Relaxed surfaces of Ta2Ti2C3 (R-3m)

Miller indices refer to the conventional cell with roughly a = 3.1 Å, c = 29.9 Å. A slab's termination, or an adsorbate's site, needn't be the most stable one. Unless it was free, the lattice is the bulk crystal's, which may come from another functional.

A (10-17) slab (12 C, 8 Ta and 8 Ti atoms), relaxed in r2SCAN:
28
Lattice="3.1015 0 0 -1.5507 11.6809 0 0 0 22.2503" pbc="T T F"
C -0.001 11.638 7.528
Ta 1.549 10.224 7.563
C 1.55 3.054 7.717
Ti -0.001 1.587 7.764
C 1.551 6.131 7.793
Ti 0 4.524 7.926
Ta 0 7.54 8.009
Ta -0.001 11.599 9.764
C -0.001 1.413 9.857
Ti 1.55 2.975 9.954
C 0 4.476 10.001
Ti 1.551 5.976 10.114
C 0 7.549 10.122
Ta 1.552 9.059 10.22
Ta -0.001 1.332 12.03
C 1.55 2.843 12.129
Ti 0 4.416 12.136
C 1.551 5.916 12.249
Ti 0 7.416 12.297
C 1.551 8.979 12.393
Ta 0.001 10.474 12.487
Ta 1.55 2.852 14.242
Ti 1.551 5.867 14.324
C 0 4.261 14.457
C 0.001 7.337 14.533
Ti 1.551 8.805 14.487
Ta 0.001 0.168 14.687
C 0.001 10.434 14.722

A (10-17) slab with H added as an adsorbate (24 C, 1 H, 16 Ta and 16 Ti atoms), relaxed in r2SCAN with the first 28 atoms held:
57
Lattice="6.203 0 0 -1.5507 11.6809 0 0 0 22.2503" pbc="T T F"
Ta 1.549 10.224 6.313
Ta 4.651 10.224 6.313
C -0.001 11.638 6.278
C 3.1 11.638 6.278
Ti -0.001 1.587 6.514
Ti 3.101 1.587 6.514
C 1.55 3.054 6.467
C 4.652 3.054 6.467
C 1.551 6.131 6.543
C 4.652 6.131 6.543
Ti 0 4.524 6.676
Ti 3.101 4.524 6.676
Ta 0 7.54 6.759
Ta 3.102 7.54 6.759
Ta -0.001 11.599 8.514
Ta 3.1 11.599 8.514
C -0.001 1.413 8.607
C 3.101 1.413 8.607
Ti 1.55 2.975 8.704
Ti 4.652 2.975 8.704
C 0 4.476 8.751
C 3.101 4.476 8.751
Ti 1.551 5.976 8.864
Ti 4.652 5.976 8.864
C 0 7.549 8.872
C 3.102 7.549 8.872
Ta 1.552 9.059 8.97
Ta 4.653 9.059 8.97
Ta -0.002 1.335 10.777
Ta 3.099 1.334 10.777
C 1.55 2.847 10.887
C 4.652 2.843 10.879
Ti -0.001 4.415 10.886
Ti 3.101 4.415 10.885
C 1.551 5.919 10.997
C 4.652 5.917 10.997
Ti 0 7.416 11.044
Ti 3.102 7.415 11.043
C 1.55 8.98 11.142
C 4.653 8.98 11.141
Ta 0.001 10.478 11.235
Ta 3.102 10.474 11.235
Ta 1.55 2.861 12.998
Ta 4.651 2.852 12.988
Ti 1.55 5.873 13.068
Ti 4.652 5.872 13.068
C 0 4.262 13.197
C 3.101 4.262 13.197
Ti 1.554 8.809 13.235
Ti 4.649 8.808 13.235
C -0.001 7.337 13.281
C 3.102 7.334 13.275
Ta -0.014 0.159 13.443
Ta 3.116 0.159 13.443
C -0.001 10.425 13.465
C 3.102 10.416 13.465
H 1.551 1.292 14.193

A (10-17) slab with Cl added as an adsorbate (24 C, 1 Cl, 16 Ta and 16 Ti atoms), relaxed in r2SCAN with the first 28 atoms held:
57
Lattice="6.203 0 0 -1.5507 11.6809 0 0 0 22.2503" pbc="T T F"
Ta 1.549 10.224 6.313
Ta 4.651 10.224 6.313
C -0.001 11.638 6.278
C 3.1 11.638 6.278
Ti -0.001 1.587 6.514
Ti 3.101 1.587 6.514
C 1.55 3.054 6.467
C 4.652 3.054 6.467
C 1.551 6.131 6.543
C 4.652 6.131 6.543
Ti 0 4.524 6.676
Ti 3.101 4.524 6.676
Ta 0 7.54 6.759
Ta 3.102 7.54 6.759
Ta -0.001 11.599 8.514
Ta 3.1 11.599 8.514
C -0.001 1.413 8.607
C 3.101 1.413 8.607
Ti 1.55 2.975 8.704
Ti 4.652 2.975 8.704
C 0 4.476 8.751
C 3.101 4.476 8.751
Ti 1.551 5.976 8.864
Ti 4.652 5.976 8.864
C 0 7.549 8.872
C 3.102 7.549 8.872
Ta 1.552 9.059 8.97
Ta 4.653 9.059 8.97
Ta 0 1.332 10.789
Ta 3.097 1.332 10.789
C 1.55 2.848 10.888
C 4.652 2.844 10.88
Ti 0.001 4.417 10.879
Ti 3.1 4.417 10.878
C 1.551 5.921 10.993
C 4.652 5.92 10.994
Ti 0 7.419 11.039
Ti 3.102 7.416 11.04
C 1.551 8.984 11.138
C 4.653 8.984 11.138
Ta 0.001 10.491 11.245
Ta 3.103 10.476 11.231
Ta 1.55 2.897 12.997
Ta 4.651 2.857 12.971
Ti 1.55 5.881 13.063
Ti 4.652 5.874 13.061
C -0.002 4.274 13.19
C 3.103 4.274 13.189
Ti 1.55 8.803 13.227
Ti 4.654 8.801 13.227
C 0 7.333 13.273
C 3.102 7.33 13.271
Ta 3.137 0.133 13.488
Ta 6.17 0.132 13.489
C 0.001 10.392 13.451
C 3.102 10.401 13.466
Cl 1.551 1.407 15.089
